Relaxed structures from a DFT study of the reaction NH3(g) → NH2* + H* (dissociative adsorption; NH2 goes to the Si atom and H to the C atom) at two bonded surface atoms (bare Si and bare C) on otherwise H-covered 4H-SiC(11-20)

They can include metastable forms and reference structures, such as a clean host or a free molecule. Learned potentials proposed many of the starting structures, and made any amorphous part.

A slab (C40H33NSi40), relaxed in r2SCAN+rVV10 with the first 32 atoms held:
114
Lattice="10.6518 0 0 0 10.0684 0 0 0 22.5" pbc="T T F"
H 0.185 2.021 6
H 5.511 2.021 6
H 3.736 4.538 6
H 9.062 4.538 6
H 1.59 7.055 6
H 6.916 7.055 6
H 3.365 9.572 6
H 8.691 9.572 6
H 3.172 2.25 6.335
H 8.498 2.25 6.335
H 1.397 4.767 6.335
H 6.723 4.767 6.335
H 3.929 7.284 6.335
H 9.255 7.284 6.335
H 0.379 9.801 6.335
H 5.704 9.801 6.335
Si 2.663 0 7.217
Si 7.989 0 7.217
C 2.663 1.89 7.217
C 7.989 1.89 7.217
Si 0.888 2.517 7.217
Si 6.213 2.517 7.217
C 0.888 4.407 7.217
C 6.213 4.407 7.217
Si 4.438 5.034 7.217
Si 9.764 5.034 7.217
C 4.438 6.924 7.217
C 9.764 6.924 7.217
Si 0.888 7.551 7.217
Si 6.213 7.551 7.217
C 0.888 9.441 7.217
C 6.213 9.441 7.217
Si 5.318 0.005 8.739
Si 10.641 0.004 8.738
C -0.001 1.895 8.745
C 5.325 1.894 8.743
Si 3.557 2.52 8.739
Si 8.879 2.522 8.74
C 3.553 4.401 8.749
C 8.882 4.402 8.742
Si 1.783 5.037 8.74
Si 7.109 5.037 8.737
C 1.776 6.929 8.744
C 7.102 6.93 8.742
Si 3.547 7.554 8.739
Si 8.87 7.555 8.738
C 3.546 9.435 8.745
C 8.872 9.436 8.745
Si 2.657 0.003 10.276
Si 7.981 0.003 10.278
C 2.664 1.896 10.278
C 7.989 1.894 10.274
Si 0.891 2.52 10.279
Si 6.215 2.527 10.28
C 0.89 4.406 10.276
C 6.227 4.412 10.263
Si 4.454 5.032 10.276
Si 9.764 5.036 10.278
C 4.438 6.926 10.275
C 9.762 6.929 10.275
Si 0.881 7.554 10.276
Si 6.215 7.553 10.282
C 0.882 9.441 10.275
C 6.208 9.439 10.273
Si 5.322 0.01 11.809
Si 10.638 0.001 11.808
C 5.328 1.889 11.818
C 10.648 1.891 11.818
Si 3.568 2.518 11.808
Si 8.874 2.526 11.81
C 3.539 4.403 11.839
C 8.878 4.402 11.807
Si 1.777 5.041 11.81
Si 7.099 5.028 11.85
C 1.776 6.927 11.817
C 7.104 6.93 11.817
Si 3.545 7.559 11.802
Si 8.866 7.556 11.809
C 3.548 9.436 11.814
C 8.872 9.44 11.818
Si 4.598 5.069 13.228
Si 2.649 0.001 13.327
Si 7.973 0.026 13.338
C 2.638 1.877 13.316
C 7.967 1.894 13.322
Si 0.884 2.52 13.336
Si 6.24 2.613 13.324
C 0.847 4.387 13.311
C 6.23 4.416 13.312
Si 9.736 5.039 13.338
C 4.463 6.917 13.31
C 9.775 6.914 13.321
Si 0.869 7.554 13.329
Si 6.227 7.56 13.348
C 0.905 9.414 13.315
C 6.233 9.425 13.311
H 3.164 2.182 14.226
H 8.48 2.271 14.214
H 1.286 4.792 14.233
H 3.936 7.264 14.207
H 9.261 7.288 14.215
H 0.39 9.766 14.219
H 5.721 9.783 14.215
H 0.21 2.059 14.59
H 5.509 2.108 14.559
H 9.096 4.569 14.595
H 1.568 7.084 14.575
H 6.896 7.134 14.61
H 3.334 9.617 14.577
H 8.661 9.626 14.579
N 3.89 4.525 14.94
H 2.885 4.368 14.993
H 4.383 3.662 15.186
H 4.152 5.236 15.618
